Relaxed surfaces of ZnV2O6 (C2/m)

Miller indices refer to the conventional cell with roughly a = 9.2 Å, b = 3.5 Å, c = 6.6 Å, beta = 111.5°. A slab's termination, or an adsorbate's site, needn't be the most stable one. Unless it was free, the lattice is the bulk crystal's, which may come from another functional.

A (201) slab with H2O added as an adsorbate (2 H, 37 O, 12 V and 6 Zn atoms), relaxed in r2SCAN+U with the first 16 atoms held:
57
Lattice="6.9718 0 0 -1.7429 9.3093 0 0 0 24.2893" pbc="T T F"
O -0.008 8.827 6.131
O 3.481 8.827 6.131
O 1.737 4.055 7.361
O 5.223 4.054 7.362
O -0.008 6.128 7.545
O 3.479 6.129 7.545
V -0.007 8.308 7.61
V 3.48 8.308 7.61
O 1.736 7.709 7.868
O 5.222 7.71 7.871
V 1.735 5.613 7.972
V 5.221 5.612 7.973
Zn 1.738 2.408 8.386
Zn 5.223 2.408 8.387
O 1.734 0.485 8.599
O 5.219 0.485 8.599
O -0.003 2.79 9.33
O 3.475 2.795 9.329
O 1.724 5.417 9.632
O 5.237 5.408 9.616
O 0.008 7.622 10.13
O 3.471 7.62 10.128
O -0.008 0.371 10.654
O 3.476 0.379 10.653
V -0.008 9.158 10.727
V 3.475 9.159 10.722
Zn -0.034 5.865 10.934
V -0.007 2.548 11.043
V 3.48 2.555 11.042
Zn 3.354 5.884 10.966
O 1.736 2.036 11.128
O 5.221 2.028 11.113
O -0.015 4.078 11.661
O 3.486 4.088 11.655
O 5.202 6.333 12.137
O 1.714 6.3 12.272
O -0.01 8.933 12.447
O 3.472 8.929 12.442
O -0.026 1.904 13.201
O 3.489 1.92 13.189
Zn 3.476 0.009 13.389
Zn 5.215 9.296 13.398
O 1.724 3.968 13.809
O 5.212 4.004 13.85
V 5.209 6.115 13.791
V 1.72 6.146 13.958
V -0.011 3.421 14.118
V 3.46 3.429 14.118
O -0.046 5.596 14.226
O 3.492 5.588 14.228
O 5.208 7.665 14.427
O 1.727 7.73 14.469
O 0.013 3.017 15.645
O 3.432 3.018 15.644
O 1.725 5.51 16.202
H 2.462 4.907 16.373
H 0.94 4.978 16.396

A (201) slab with H2O added as an adsorbate (2 H, 37 O, 12 V and 6 Zn atoms), relaxed in r2SCAN+U with the first 16 atoms held:
57
Lattice="6.9718 0 0 -1.7429 9.3093 0 0 0 24.2893" pbc="T T F"
O -0.008 8.827 6.131
O 3.481 8.827 6.131
O 1.737 4.055 7.361
O 5.223 4.054 7.362
O -0.008 6.128 7.545
O 3.479 6.129 7.545
V -0.007 8.308 7.61
V 3.48 8.308 7.61
O 1.736 7.709 7.868
O 5.222 7.71 7.871
V 1.735 5.613 7.972
V 5.221 5.612 7.973
Zn 1.738 2.408 8.386
Zn 5.223 2.408 8.387
O 1.734 0.485 8.599
O 5.219 0.485 8.599
O 3.469 2.761 9.343
O 0.014 2.737 9.355
O 1.704 5.408 9.622
O 5.251 5.408 9.622
O -0.008 7.643 10.131
O 3.494 7.642 10.207
V 0.003 9.22 10.539
O 3.456 0.363 10.633
O 0.02 0.354 10.748
Zn 0.002 5.804 10.878
Zn 3.471 5.9 10.915
V 3.463 9.161 10.91
O 5.221 1.996 11.109
V -0.002 2.504 11.088
V 3.488 2.57 11.086
O 1.755 2.001 11.153
O 3.497 4.134 11.617
O -0.003 4.041 11.675
O 1.645 6.317 12.154
O 5.349 6.309 12.161
O 0.079 8.826 12.48
O 3.334 8.942 12.538
H 0.1 7.862 12.551
O 3.537 2.005 13.107
O -0.005 1.909 13.193
Zn 3.43 0.107 13.766
V 1.753 6.044 13.815
V 5.256 6.09 13.82
O 1.752 3.982 13.904
O 5.268 3.994 13.923
Zn 0.48 0.17 13.954
V 0.017 3.391 14.181
V 3.519 3.432 14.157
O 3.521 5.517 14.183
O 0.012 5.585 14.285
O 5.183 7.635 14.417
O 1.873 7.534 14.481
O 2.014 0.415 15.081
H 2.056 1.216 15.617
O 3.496 2.855 15.624
O 0.042 2.853 15.659

A (201) slab with H2O added as an adsorbate (2 H, 37 O, 12 V and 6 Zn atoms), relaxed in r2SCAN+U with the first 16 atoms held:
57
Lattice="6.9718 0 0 -1.7429 9.3093 0 0 0 24.2893" pbc="T T F"
O -0.008 8.827 6.131
O 3.481 8.827 6.131
O 1.737 4.055 7.361
O 5.223 4.054 7.362
O -0.008 6.128 7.545
O 3.479 6.129 7.545
V -0.007 8.308 7.61
V 3.48 8.308 7.61
O 1.736 7.709 7.868
O 5.222 7.71 7.871
V 1.735 5.613 7.972
V 5.221 5.612 7.973
Zn 1.738 2.408 8.386
Zn 5.223 2.408 8.387
O 1.734 0.485 8.599
O 5.219 0.485 8.599
O -0.002 2.794 9.338
O 3.476 2.792 9.341
O 1.736 5.405 9.629
O 5.218 5.409 9.63
O -0.011 7.622 10.114
O 3.482 7.638 10.201
O -0.007 0.381 10.687
O 3.476 0.377 10.689
V -0.009 9.152 10.734
V 3.477 9.168 10.832
Zn 3.482 5.844 10.872
Zn -0.003 5.851 10.882
O 1.737 2.043 11.14
O 5.222 2.024 11.122
V -0.006 2.55 11.051
V 3.481 2.552 11.055
O -0.03 4.086 11.667
O 3.503 4.091 11.667
O 1.721 6.304 12.163
O 5.242 6.288 12.191
O -0.012 8.881 12.441
O 3.481 8.958 12.538
O -0.019 1.926 13.184
O 3.495 1.931 13.176
Zn 3.383 0.005 13.518
Zn -1.666 9.3 13.517
V 1.737 6.066 13.805
V 5.225 6.052 13.832
O 1.733 3.972 13.856
O 5.225 3.974 14.007
V 0.007 3.382 14.173
V 3.467 3.387 14.17
O 3.471 5.527 14.238
O 0.004 5.547 14.263
O 1.76 7.598 14.47
O 5.199 7.589 14.49
O 1.741 0.426 15.098
H 1.731 1.281 15.563
O 3.362 2.829 15.646
O 0.114 2.824 15.65
H -0.003 9.036 15.764

A (201) slab with NH3 added as an adsorbate (3 H, 1 N, 36 O, 12 V and 6 Zn atoms), relaxed in r2SCAN+U with the first 16 atoms held:
58
Lattice="6.9718 0 0 -1.7429 9.3093 0 0 0 24.2893" pbc="T T F"
O -0.008 8.827 6.131
O 3.481 8.827 6.131
O 1.737 4.055 7.361
O 5.223 4.054 7.362
O -0.008 6.128 7.545
O 3.479 6.129 7.545
V -0.007 8.308 7.61
V 3.48 8.308 7.61
O 1.736 7.709 7.868
O 5.222 7.71 7.871
V 1.735 5.613 7.972
V 5.221 5.612 7.973
Zn 1.738 2.408 8.386
Zn 5.223 2.408 8.387
O 1.734 0.485 8.599
O 5.219 0.485 8.599
O -0.003 2.791 9.331
O 3.476 2.788 9.331
O 1.727 5.414 9.634
O 5.228 5.411 9.616
O 0.004 7.62 10.121
O 3.467 7.619 10.118
O -0.008 0.37 10.651
O 3.476 0.375 10.657
V -0.009 9.157 10.713
V 3.477 9.158 10.71
Zn 0.026 5.867 10.941
V -0.006 2.55 11.043
V 3.481 2.556 11.045
Zn 3.387 5.882 10.958
O 1.736 2.036 11.128
O 5.222 2.028 11.113
O -0.016 4.078 11.665
O 3.488 4.089 11.657
O 5.218 6.336 12.13
O 1.729 6.281 12.267
O -0.012 8.926 12.438
O 3.475 8.92 12.434
O -0.02 1.899 13.202
O 3.491 1.923 13.178
Zn 3.474 0.011 13.356
Zn 5.215 9.283 13.381
O 1.73 3.967 13.848
V 5.219 6.109 13.78
O 5.222 3.998 13.867
V 1.728 6.15 13.968
V -0.003 3.405 14.136
V 3.47 3.421 14.131
O -0.04 5.593 14.221
O 3.505 5.586 14.214
O 5.215 7.66 14.436
O 1.732 7.747 14.467
O 3.455 2.961 15.642
O 0.013 2.963 15.653
N 1.735 5.643 16.211
H 1.725 4.641 16.388
H 2.564 6.031 16.647
H 0.921 6.048 16.659

A (201) slab with NH3 added as an adsorbate (3 H, 1 N, 36 O, 12 V and 6 Zn atoms), relaxed in r2SCAN+U with the first 16 atoms held:
58
Lattice="6.9718 0 0 -1.7429 9.3093 0 0 0 24.2893" pbc="T T F"
O -0.008 8.827 6.131
O 3.481 8.827 6.131
O 1.737 4.055 7.361
O 5.223 4.054 7.362
O -0.008 6.128 7.545
O 3.479 6.129 7.545
V -0.007 8.308 7.61
V 3.48 8.308 7.61
O 1.736 7.709 7.868
O 5.222 7.71 7.871
V 1.735 5.613 7.972
V 5.221 5.612 7.973
Zn 1.738 2.408 8.386
Zn 5.223 2.408 8.387
O 1.734 0.485 8.599
O 5.219 0.485 8.599
O 3.485 2.854 9.326
O -0.009 2.794 9.364
O 1.746 5.398 9.63
O 5.209 5.396 9.634
O 3.462 7.607 10.193
O 0.025 7.646 10.275
O -0.02 0.391 10.686
O 3.484 0.423 10.817
V 3.491 9.121 10.848
Zn -0.026 5.844 10.876
Zn 3.494 5.785 10.927
V 3.485 2.49 10.977
V -0.034 9.159 10.967
V -0.004 2.539 11.062
O 1.744 2.003 11.182
O 5.22 2.033 11.205
O 0.026 4.084 11.672
O 3.465 3.967 11.773
O 1.807 6.255 12.211
O 5.199 6.258 12.187
O 3.566 8.823 12.521
O -0.16 8.925 12.611
O 0.024 1.953 13.192
O 3.508 1.811 13.578
V 1.759 6.027 13.846
V 5.241 5.974 13.828
Zn 5.211 9.284 13.77
O 5.193 3.898 13.933
O 1.821 3.895 13.998
Zn 2.357 9.283 14.067
V 3.495 3.348 14.207
V 0.017 3.365 14.176
O 0.036 5.397 14.21
O 3.493 5.548 14.288
O 1.66 7.537 14.533
O 5.423 7.412 14.581
N 5.636 0.284 15.258
H 5.816 1.18 15.699
O -0.043 2.848 15.676
O 3.531 3.064 15.937
H 3.995 8.876 15.968
H 4.151 2.424 16.315

A (201) slab with NH3 added as an adsorbate (3 H, 1 N, 36 O, 12 V and 6 Zn atoms), relaxed in r2SCAN+U with the first 16 atoms held:
58
Lattice="6.9718 0 0 -1.7429 9.3093 0 0 0 24.2893" pbc="T T F"
O -0.008 8.827 6.131
O 3.481 8.827 6.131
O 1.737 4.055 7.361
O 5.223 4.054 7.362
O -0.008 6.128 7.545
O 3.479 6.129 7.545
V -0.007 8.308 7.61
V 3.48 8.308 7.61
O 1.736 7.709 7.868
O 5.222 7.71 7.871
V 1.735 5.613 7.972
V 5.221 5.612 7.973
Zn 1.738 2.408 8.386
Zn 5.223 2.408 8.387
O 1.734 0.485 8.599
O 5.219 0.485 8.599
O -0.006 2.787 9.345
O 3.476 2.787 9.336
O 1.737 5.407 9.627
O 5.213 5.402 9.627
O -0.007 7.629 10.134
O 3.479 7.633 10.185
O 0.003 0.379 10.66
O 3.487 0.371 10.721
V -0.013 9.157 10.761
V 3.507 9.16 10.815
Zn 3.465 5.837 10.88
Zn -0.046 5.859 10.878
V 3.475 2.538 11.046
O 1.731 2.028 11.139
O 5.219 2.027 11.13
V -0.011 2.558 11.064
O -0.03 4.1 11.657
O 3.465 4.07 11.667
O 1.704 6.304 12.165
O 5.183 6.288 12.156
O -0.013 8.901 12.473
O 3.563 8.947 12.521
O 3.455 1.889 13.211
O -0.048 1.958 13.164
Zn 1.777 9.25 13.36
Zn 0.186 0.049 13.691
V 5.16 6.029 13.801
V 1.69 6.07 13.807
O 1.684 3.968 13.88
O 5.153 3.974 13.954
V -0.064 3.405 14.163
V 3.407 3.367 14.179
O -0.049 5.543 14.234
O 3.403 5.518 14.241
O 5.096 7.529 14.489
O 1.687 7.628 14.453
N 1.201 0.384 15.501
H 1.835 1.179 15.575
O 3.343 2.829 15.665
O -0.037 2.875 15.652
H -0.032 8.844 15.725
H 0.514 0.532 16.233

A (201) slab with NH3 added as an adsorbate (3 H, 1 N, 36 O, 12 V and 6 Zn atoms), relaxed in r2SCAN+U with the first 16 atoms held:
58
Lattice="6.9718 0 0 -1.7429 9.3093 0 0 0 24.2893" pbc="T T F"
O -0.008 8.827 6.131
O 3.481 8.827 6.131
O 1.737 4.055 7.361
O 5.223 4.054 7.362
O -0.008 6.128 7.545
O 3.479 6.129 7.545
V -0.007 8.308 7.61
V 3.48 8.308 7.61
O 1.736 7.709 7.868
O 5.222 7.71 7.871
V 1.735 5.613 7.972
V 5.221 5.612 7.973
Zn 1.738 2.408 8.386
Zn 5.223 2.408 8.387
O 1.734 0.485 8.599
O 5.219 0.485 8.599
O -0.006 2.789 9.344
O 3.485 2.793 9.333
O 1.737 5.41 9.628
O 5.221 5.402 9.628
O 3.476 7.623 10.137
O -0.002 7.639 10.179
O -0.02 0.377 10.657
O 3.472 0.375 10.721
V -0.037 9.168 10.813
V 3.482 9.152 10.756
Zn 3.511 5.841 10.893
Zn -0.008 5.855 10.867
V 3.488 2.537 11.04
O 1.741 2.023 11.125
O 5.23 2.036 11.137
V 0.001 2.562 11.064
O 0.028 4.104 11.657
O 3.487 4.065 11.672
O 1.805 6.301 12.18
O 5.236 6.288 12.15
O -0.091 8.949 12.518
O 3.485 8.9 12.471
O 3.511 1.881 13.217
O 0.036 1.963 13.154
Zn 1.696 9.244 13.36
Zn 6.776 0.055 13.678
V 5.274 6.034 13.797
V 1.8 6.07 13.821
O 1.815 3.974 13.93
O 5.266 3.967 13.914
V 0.064 3.408 14.159
V 3.539 3.356 14.182
O 0.064 5.512 14.215
O 3.53 5.559 14.268
O 5.36 7.535 14.477
O 1.773 7.63 14.464
N 5.775 0.386 15.497
H 5.155 1.19 15.58
O 0.058 2.871 15.645
O 3.581 2.817 15.669
H 3.511 8.85 15.715
H 6.471 0.513 16.224

A (201) slab (36 O, 12 V and 6 Zn atoms), relaxed in r2SCAN+U with the first 16 atoms held:
54
Lattice="6.9718 0 0 -1.7429 9.3093 0 0 0 24.2893" pbc="T T F"
O -0.008 8.827 6.131
O 3.481 8.827 6.131
O 1.737 4.055 7.361
O 5.223 4.054 7.362
O -0.008 6.128 7.545
O 3.479 6.129 7.545
V -0.007 8.308 7.61
V 3.48 8.308 7.61
O 1.736 7.709 7.868
O 5.222 7.71 7.871
V 1.735 5.613 7.972
V 5.221 5.612 7.973
Zn 1.738 2.408 8.386
Zn 5.223 2.408 8.387
O 1.734 0.485 8.599
O 5.219 0.485 8.599
O -0.006 2.788 9.34
O 3.48 2.788 9.34
O 1.734 5.408 9.626
O 5.221 5.408 9.627
O -0.007 7.624 10.124
O 3.478 7.624 10.124
O -0.008 0.371 10.663
O 3.478 0.371 10.663
V -0.009 9.159 10.73
V 3.477 9.159 10.73
Zn -0.007 5.857 10.895
Zn 3.479 5.857 10.896
O 1.737 2.032 11.126
O 5.223 2.033 11.126
V -0.005 2.554 11.059
V 3.48 2.554 11.059
O -0.006 4.089 11.666
O 3.479 4.089 11.665
O 1.738 6.306 12.164
O 5.222 6.306 12.163
O -0.008 8.925 12.449
O 3.478 8.924 12.449
O -0.005 1.918 13.19
O 3.48 1.917 13.192
Zn 1.734 9.304 13.404
Zn 5.22 9.304 13.403
V 1.737 6.101 13.818
V 5.222 6.101 13.817
O 1.736 4.002 13.922
O 5.221 4.002 13.92
V -0.008 3.404 14.18
V 3.478 3.404 14.181
O -0.007 5.585 14.244
O 3.479 5.584 14.244
O 1.735 7.659 14.429
O 5.22 7.658 14.428
O -0.01 2.884 15.658
O 3.48 2.885 15.659
